Relaxed structures from a DFT study of these cases:
- tricarbonyl(trimethylenemethane)ruthenium adsorbed on a full inhibitor layer of pivalic acid (bound by tBuCOOH → C5H9O2* + ½ H2; 3.4 per nm²) on bare Cu(111)
- the reaction Ru(tmm)(CO)3 → Ru(tmm)(CO)2* + CO* (Ru(tmm)(CO)3 = tricarbonyl(trimethylenemethane)ruthenium) at a full inhibitor layer of pivalic acid (bound by tBuCOOH → C5H9O2* + ½ H2; 3.4 per nm²) on bare Cu(111)
- the reaction [C5H9O2]* + Ru(tmm)(CO)3 → [C5H9O2]Ru(tmm)(CO)2* + CO (Ru(tmm)(CO)3 = tricarbonyl(trimethylenemethane)ruthenium) at a full inhibitor layer of pivalic acid (bound by tBuCOOH → C5H9O2* + ½ H2; 3.4 per nm²) on bare Cu(111)
- tricarbonyl(trimethylenemethane)ruthenium adsorbed on a full inhibitor layer of pivalic acid (bound by tBuCOOH → C5H9O2* + ½ H2; 3.4 per nm²), less one molecule per cell, on bare Cu(111)
- the reaction Ru(tmm)(CO)3 → Ru(tmm)(CO)2* + CO* (Ru(tmm)(CO)3 = tricarbonyl(trimethylenemethane)ruthenium) at a full inhibitor layer of pivalic acid (bound by tBuCOOH → C5H9O2* + ½ H2; 3.4 per nm²), less one molecule per cell, on bare Cu(111)

They can include metastable forms and reference structures, such as a clean host or a free molecule. Learned potentials proposed many of the starting structures, and made any amorphous part.

A slab (C27Cu108H42O11Ru), relaxed in r2SCAN+rVV10 with the first 54 atoms held:
189
Lattice="13.0813 0 0 -6.5407 11.3288 0 0 0 27.5" pbc="T T F"
Cu 2.907 0 6
Cu 7.267 0 6
Cu 11.628 0 6
Cu 0.727 1.259 6
Cu 5.087 1.259 6
Cu 9.448 1.259 6
Cu -1.454 2.518 6
Cu 2.907 2.518 6
Cu 7.267 2.518 6
Cu 0.727 3.776 6
Cu 5.087 3.776 6
Cu 9.448 3.776 6
Cu -1.454 5.035 6
Cu 2.907 5.035 6
Cu 7.267 5.035 6
Cu -3.634 6.294 6
Cu 0.727 6.294 6
Cu 5.087 6.294 6
Cu -1.454 7.553 6
Cu 2.907 7.553 6
Cu 7.267 7.553 6
Cu -3.634 8.811 6
Cu 0.727 8.811 6
Cu 5.087 8.811 6
Cu -5.814 10.07 6
Cu -1.453 10.07 6
Cu 2.907 10.07 6
Cu 1.454 0 8.055
Cu 5.814 0 8.055
Cu 10.174 0 8.055
Cu -0.727 1.259 8.055
Cu 3.634 1.259 8.055
Cu 7.994 1.259 8.055
Cu 1.454 2.518 8.055
Cu 5.814 2.518 8.055
Cu 10.174 2.518 8.055
Cu -0.727 3.776 8.055
Cu 3.634 3.776 8.055
Cu 7.994 3.776 8.055
Cu -2.907 5.035 8.055
Cu 1.454 5.035 8.055
Cu 5.814 5.035 8.055
Cu -0.727 6.294 8.055
Cu 3.634 6.294 8.055
Cu 7.994 6.294 8.055
Cu -2.907 7.553 8.055
Cu 1.454 7.553 8.055
Cu 5.814 7.553 8.055
Cu -5.087 8.811 8.055
Cu -0.727 8.811 8.055
Cu 3.634 8.811 8.055
Cu -2.907 10.07 8.055
Cu 1.454 10.07 8.055
Cu 5.814 10.07 8.055
Cu 2.188 1.228 10.091
Cu 10.903 1.235 10.054
Cu 6.522 1.254 10.136
Cu -0.015 2.489 10.09
Cu 4.384 2.51 10.123
Cu 8.705 2.494 10.093
Cu 2.172 3.764 10.056
Cu 6.545 3.754 10.124
Cu 10.904 3.76 10.101
Cu -0.02 5.031 10.116
Cu 4.38 5.034 10.121
Cu 8.684 5.034 10.086
Cu -2.188 6.265 10.098
Cu 2.148 6.285 10.12
Cu 6.501 6.306 10.139
Cu 0.009 7.524 10.147
Cu 4.331 7.543 10.056
Cu 8.703 7.556 10.087
Cu -2.178 8.81 10.102
Cu 2.165 8.778 10.142
Cu 6.545 8.81 10.069
Cu -0.018 10.029 10.12
Cu -4.355 10.086 10.127
Cu 4.353 10.089 10.086
Cu 2.175 11.312 10.076
Cu 6.515 11.318 10.128
Cu -2.166 11.311 10.173
Cu 2.892 2.535 12.045
Cu 5.057 8.812 12.013
Cu 0.723 1.238 12.127
Cu 9.468 1.217 12.097
Cu 11.626 2.478 12.132
Cu 0.728 3.705 12.071
Cu 9.408 3.791 12.052
Cu 2.897 4.973 12.059
Cu 7.245 5.096 12.135
Cu 9.399 6.296 12.098
Cu -1.496 7.502 12.089
Cu -3.633 8.775 12.098
Cu -5.798 10.072 12.146
Cu 2.912 10.061 12.09
Cu 0.759 11.288 12.073
Cu 5.115 1.248 12.214
Cu 7.319 2.46 12.187
Cu 5.11 3.795 12.185
Cu -1.508 4.991 12.173
Cu 0.705 6.201 12.235
Cu 5.024 6.38 12.227
Cu 2.926 7.502 12.188
Cu 7.228 7.598 12.181
Cu 0.745 8.747 12.211
Cu -1.445 10.005 12.221
Cu -3.64 11.32 12.203
Cu 5.107 11.307 12.385
C 10.773 1.37 13.597
O 6.154 4.478 13.941
O 2.762 0.602 14.093
O 4.758 1.614 14.128
O -1.39 4.815 14.116
C 3.84 7.031 14.081
O 7.527 2.733 14.163
O 0.621 5.798 14.208
O 0.707 8.848 14.186
O -1.269 9.901 14.178
H 4.351 6.095 14.335
H 2.766 6.877 14.273
Ru 5.983 9.52 14.274
H 2.895 9.581 14.256
C -5.251 9.198 14.46
C 3.615 1.376 14.617
C 6.979 3.76 14.62
O 10.612 1.594 14.733
H 2.396 3.85 14.671
C -0.402 5.292 14.75
C -0.22 9.498 14.755
H 4.157 3.896 14.901
C 4.33 8.131 14.933
O -4.19 8.962 14.867
C 3.752 9.418 14.906
H 9.221 5.115 15.005
H 7.843 6.222 14.962
H 6.527 0.692 15.425
C 3.21 3.655 15.379
H 1.597 11.295 15.49
H 1.068 1.95 15.552
C 8.36 5.48 15.574
C 5.961 10.802 15.6
H 6.072 7.098 15.677
C 5.504 8.013 15.746
C 3.203 2.191 15.849
H 3.739 10.024 15.803
H -2.384 6.522 15.927
C 7.174 0.031 16.002
C 7.43 4.317 15.971
H -0.919 7.485 16.036
H 9.003 2.824 16.187
H 3.078 4.323 16.23
H 5.491 5.306 16.224
C 0 9.97 16.196
C 1.821 1.781 16.324
H -2.277 4.026 16.312
C -0.569 5.362 16.268
H -2.039 10.684 16.345
C -1.433 6.619 16.445
H 1.827 8.803 16.403
O 12.407 0.19 16.495
H 8.723 5.969 16.48
H 1.402 6.256 16.523
H 1.804 0.723 16.583
H 5.23 2.119 16.643
H -0.743 3.22 16.618
H 5.5 8.465 16.733
C 8.214 3.288 16.775
C -1.31 4.136 16.793
C 6.27 4.842 16.823
C -1.332 10.101 16.929
H 7.349 0.469 16.986
C 4.202 2.027 16.993
C 0.754 5.525 17.005
C 0.968 9.105 17
H 7.551 2.502 17.134
H 1.277 4.573 17.055
H -1.784 9.127 17.112
H 1.541 2.351 17.213
H 5.817 4.037 17.395
H 0.488 8.209 17.386
H 4.088 1.061 17.478
H 6.646 5.583 17.532
H -1.622 6.793 17.508
H 8.66 3.774 17.646
H 4.013 2.8 17.741
H -1.464 4.24 17.871
H 1.328 9.68 17.857
H -1.168 10.586 17.894
H 0.56 5.849 18.031

A slab (C27Cu108H42O11Ru), relaxed in r2SCAN+rVV10 with the first 54 atoms held:
189
Lattice="13.0813 0 0 -6.5407 11.3288 0 0 0 27.5" pbc="T T F"
Cu 2.907 0 6
Cu 7.267 0 6
Cu 11.628 0 6
Cu 0.727 1.259 6
Cu 5.087 1.259 6
Cu 9.448 1.259 6
Cu -1.454 2.518 6
Cu 2.907 2.518 6
Cu 7.267 2.518 6
Cu 0.727 3.776 6
Cu 5.087 3.776 6
Cu 9.448 3.776 6
Cu -1.454 5.035 6
Cu 2.907 5.035 6
Cu 7.267 5.035 6
Cu -3.634 6.294 6
Cu 0.727 6.294 6
Cu 5.087 6.294 6
Cu -1.454 7.553 6
Cu 2.907 7.553 6
Cu 7.267 7.553 6
Cu -3.634 8.811 6
Cu 0.727 8.811 6
Cu 5.087 8.811 6
Cu -5.814 10.07 6
Cu -1.453 10.07 6
Cu 2.907 10.07 6
Cu 1.454 0 8.055
Cu 5.814 0 8.055
Cu 10.174 0 8.055
Cu -0.727 1.259 8.055
Cu 3.634 1.259 8.055
Cu 7.994 1.259 8.055
Cu 1.454 2.518 8.055
Cu 5.814 2.518 8.055
Cu 10.174 2.518 8.055
Cu -0.727 3.776 8.055
Cu 3.634 3.776 8.055
Cu 7.994 3.776 8.055
Cu -2.907 5.035 8.055
Cu 1.454 5.035 8.055
Cu 5.814 5.035 8.055
Cu -0.727 6.294 8.055
Cu 3.634 6.294 8.055
Cu 7.994 6.294 8.055
Cu -2.907 7.553 8.055
Cu 1.454 7.553 8.055
Cu 5.814 7.553 8.055
Cu -5.087 8.811 8.055
Cu -0.727 8.811 8.055
Cu 3.634 8.811 8.055
Cu -2.907 10.07 8.055
Cu 1.454 10.07 8.055
Cu 5.814 10.07 8.055
Cu 2.195 1.229 10.1
Cu 10.905 1.222 10.08
Cu -0.01 2.52 10.117
Cu 8.683 2.493 10.098
Cu 6.527 3.743 10.129
Cu 2.144 3.759 10.108
Cu 10.892 3.774 10.076
Cu -0.023 5.017 10.107
Cu 4.364 4.996 10.106
Cu 8.72 5 10.086
Cu -2.187 6.287 10.08
Cu 2.173 6.273 10.065
Cu 6.527 6.287 10.081
Cu 4.355 7.54 10.071
Cu 0 7.553 10.1
Cu 8.704 7.552 10.08
Cu -2.18 8.824 10.1
Cu 2.16 8.808 10.114
Cu 6.535 8.807 10.082
Cu -0.017 10.044 10.135
Cu -4.361 10.084 10.13
Cu 4.359 10.05 10.088
Cu 2.183 11.319 10.103
Cu 6.537 11.311 10.088
Cu 6.514 1.255 10.164
Cu 4.376 2.502 10.152
Cu -2.168 11.311 10.196
Cu 9.453 1.216 12.145
Cu 0.714 1.253 12.067
Cu 2.872 2.536 12.082
Cu 11.593 2.488 12.089
Cu 9.428 3.761 12.129
Cu 2.886 5.037 12.094
Cu -1.511 5.059 12.128
Cu 7.278 5.066 12.065
Cu 0.744 6.286 12.067
Cu 5.076 6.291 12.105
Cu 9.397 6.297 12.087
Cu -1.468 7.529 12.08
Cu 2.922 7.505 12.077
Cu 7.233 7.548 12.137
Cu 5.058 8.75 12.126
Cu -3.637 8.763 12.088
Cu 7.268 10.013 12.141
Cu 2.943 10.056 12.129
Cu 0.761 11.308 12.099
Cu 0.69 3.78 12.234
Cu 5.059 3.799 12.23
Cu 0.782 8.757 12.221
Cu -1.431 9.999 12.249
Cu -3.669 11.304 12.226
Cu 5.106 11.275 12.178
Cu 5.072 1.234 12.272
Cu 7.255 2.503 12.252
C 10.161 2.462 13.518
O 5.527 4.314 14.105
O -1.525 5.274 14.077
O 2.781 0.255 14.181
O 4.711 1.384 14.21
O 7.279 2.925 14.211
O 0.411 4.159 14.152
O 0.785 8.733 14.208
O -1.236 9.695 14.196
C 12.799 0.337 14.411
Ru 5.858 9.837 14.365
H 2.898 9.795 14.461
H 4.002 7.561 14.641
C 7.624 9.183 14.612
O -0.103 1.435 14.732
O 10.258 2.483 14.683
C 6.542 3.825 14.696
C -0.535 4.795 14.699
C 3.658 0.956 14.765
C -0.176 9.328 14.78
H 8.686 5.395 14.932
H 7.202 6.361 14.86
O -4.445 8.804 15.014
C 3.718 10.211 15.04
H 1.88 2.828 15.228
C 4.757 8.032 15.262
H 3.511 3.505 15.384
H 3.591 11.23 15.382
H 6.373 0.516 15.477
C 7.807 5.715 15.501
H 1.48 11.224 15.555
H 1.007 6.644 15.843
H 5.433 7.368 15.779
C 4.485 9.307 15.839
C 2.76 2.874 15.866
C 6.991 4.505 15.999
H -1.567 6.9 16.037
H 1.737 5.061 16.051
C 0.514 11.229 16.06
C 3.334 1.484 16.169
C -0.43 5.057 16.198
H 5.023 5.42 16.214
C -0.003 9.786 16.231
H 1.383 0.532 16.327
H 8.768 3.285 16.275
C 0.942 5.71 16.403
H 8.153 6.304 16.354
H -2.107 10.282 16.395
H 5.343 2.207 16.503
H 1.914 8.766 16.461
H -2.519 5.514 16.553
C -1.545 5.995 16.645
C 5.568 9.899 16.554
H 0.219 3.024 16.66
H -1.518 3.286 16.834
H 2.479 3.336 16.814
C 7.896 3.608 16.839
C 5.807 4.992 16.837
C 2.297 0.638 16.903
C -1.349 9.735 16.946
H 5.459 10.907 16.936
H 7.197 0.354 17.043
C -0.536 3.74 16.974
H -1.691 8.705 17.043
C 1.022 8.996 17.038
C 4.555 1.699 17.053
H 6.261 9.259 17.088
H -3.869 10.968 17.128
H 7.365 2.72 17.185
H 5.37 4.178 17.412
H 0.597 8.067 17.409
H 4.952 0.774 17.452
H 6.15 5.751 17.545
H 1.102 5.925 17.462
H 8.232 4.165 17.717
H -1.394 6.274 17.692
H 2.052 1.127 17.85
H 4.259 2.326 17.898
H 1.319 9.592 17.904
H -0.401 3.945 18.04
H -1.254 10.147 17.954

A slab (C20Cu108H36O8), relaxed in r2SCAN+rVV10 with the first 54 atoms held:
172
Lattice="13.0813 0 0 -6.5407 11.3288 0 0 0 25" pbc="T T F"
Cu 2.907 0 6
Cu 7.267 0 6
Cu 11.628 0 6
Cu 0.727 1.259 6
Cu 5.087 1.259 6
Cu 9.448 1.259 6
Cu -1.454 2.518 6
Cu 2.907 2.518 6
Cu 7.267 2.518 6
Cu 0.727 3.776 6
Cu 5.087 3.776 6
Cu 9.448 3.776 6
Cu -1.454 5.035 6
Cu 2.907 5.035 6
Cu 7.267 5.035 6
Cu -3.634 6.294 6
Cu 0.727 6.294 6
Cu 5.087 6.294 6
Cu -1.454 7.553 6
Cu 2.907 7.553 6
Cu 7.267 7.553 6
Cu -3.634 8.811 6
Cu 0.727 8.811 6
Cu 5.087 8.811 6
Cu -5.814 10.07 6
Cu -1.453 10.07 6
Cu 2.907 10.07 6
Cu 1.454 0 8.056
Cu 5.814 0 8.056
Cu 10.174 0 8.056
Cu -0.727 1.259 8.056
Cu 3.634 1.259 8.056
Cu 7.994 1.259 8.056
Cu 1.454 2.518 8.056
Cu 5.814 2.518 8.056
Cu 10.174 2.518 8.056
Cu -0.727 3.776 8.056
Cu 3.634 3.776 8.056
Cu 7.994 3.776 8.056
Cu -2.907 5.035 8.056
Cu 1.454 5.035 8.056
Cu 5.814 5.035 8.056
Cu -0.727 6.294 8.056
Cu 3.634 6.294 8.056
Cu 7.994 6.294 8.056
Cu -2.907 7.553 8.056
Cu 1.454 7.553 8.056
Cu 5.814 7.553 8.056
Cu -5.087 8.811 8.056
Cu -0.727 8.811 8.056
Cu 3.634 8.811 8.056
Cu -2.907 10.07 8.056
Cu 1.454 10.07 8.056
Cu 5.814 10.07 8.056
Cu 2.193 1.227 10.109
Cu 10.894 1.244 10.08
Cu 0.006 2.517 10.118
Cu 4.367 2.507 10.14
Cu 8.689 2.491 10.109
Cu 6.527 3.746 10.12
Cu 2.142 3.762 10.119
Cu 10.898 3.761 10.094
Cu -0.026 5.003 10.119
Cu 4.36 5.006 10.105
Cu 8.717 5.015 10.076
Cu -2.184 6.273 10.086
Cu 2.174 6.281 10.075
Cu 6.525 6.285 10.076
Cu -0.008 7.54 10.079
Cu 4.357 7.542 10.08
Cu 8.717 7.553 10.073
Cu -2.177 8.831 10.125
Cu 2.167 8.801 10.09
Cu 6.537 8.805 10.078
Cu -0.019 10.047 10.129
Cu -4.355 10.082 10.12
Cu 4.356 10.055 10.084
Cu 2.167 11.309 10.083
Cu 6.533 11.318 10.086
Cu 6.515 1.261 10.158
Cu -2.17 11.31 10.2
Cu 7.282 5.075 12.05
Cu 0.696 1.222 12.105
Cu 9.465 1.212 12.119
Cu 2.863 2.526 12.085
Cu 11.597 2.458 12.102
Cu 9.44 3.752 12.085
Cu 2.882 5.033 12.1
Cu 0.734 6.256 12.063
Cu 5.085 6.323 12.117
Cu 9.403 6.303 12.092
Cu -1.48 7.519 12.079
Cu 2.946 7.514 12.101
Cu 7.251 7.564 12.116
Cu 0.767 8.719 12.112
Cu -3.654 8.776 12.115
Cu 5.079 8.801 12.131
Cu 7.228 10.038 12.117
Cu 2.93 10.053 12.113
Cu 0.765 11.315 12.092
Cu 5.081 11.298 12.134
Cu 5.084 1.252 12.238
Cu 7.298 2.507 12.242
Cu 5.062 3.803 12.198
Cu -1.522 5.024 12.151
Cu -3.669 11.279 12.228
Cu 0.683 3.749 12.281
Cu -1.407 9.994 12.311
O 5.583 4.395 14.033
O 7.402 3.093 14.15
O -1.601 5.152 14.105
O 0.982 8.63 14.05
O 2.922 0.163 14.174
O 4.753 1.456 14.165
O 0.306 3.986 14.23
O -0.787 9.99 14.238
C 6.631 3.977 14.619
C 3.743 0.946 14.732
C -0.629 4.663 14.748
C 0.278 9.473 14.682
H 8.749 5.601 14.843
H 7.259 6.573 14.794
H 8.374 0.333 15.191
H 1.97 2.838 15.257
H 3.606 3.494 15.44
C 7.87 5.913 15.417
H 6.672 0.639 15.529
H 2.886 9.499 15.617
C 7.561 0.132 15.896
C 2.851 2.852 15.9
C 7.051 4.7 15.901
H 0.741 6.653 15.884
C 0.802 9.946 16.038
C 3.406 1.44 16.139
H 1.623 5.147 16.127
H 5.214 5.851 16.064
H -1.773 6.747 16.147
H 1.44 0.518 16.196
H 8.793 3.441 16.214
C -0.548 4.951 16.247
H 8.218 6.487 16.28
C 2.139 9.295 16.386
H 5.415 2.138 16.528
C 0.761 5.723 16.458
H 2.054 8.214 16.494
H -2.668 5.287 16.566
H 0.245 2.963 16.668
C 5.838 5.205 16.682
C -1.722 5.81 16.704
C 2.348 0.561 16.797
C 7.93 3.806 16.772
H -1.238 9.943 16.795
H 7.846 0.553 16.864
H -1.504 3.107 16.886
H 2.565 3.286 16.862
H -3.83 10.868 16.928
C 4.638 1.563 17.029
C -0.548 3.623 17.011
H 5.223 4.38 17.044
H 7.375 2.942 17.139
C -0.247 9.612 17.104
H 5.049 0.594 17.3
H -0.289 8.533 17.272
H 2.499 9.707 17.332
H 6.181 5.777 17.547
H 0.88 5.97 17.516
H 8.284 4.374 17.637
H 2.098 0.967 17.781
H -1.609 6.041 17.767
H 4.361 2.083 17.95
H -0.406 3.814 18.078
H 0.011 10.092 18.05
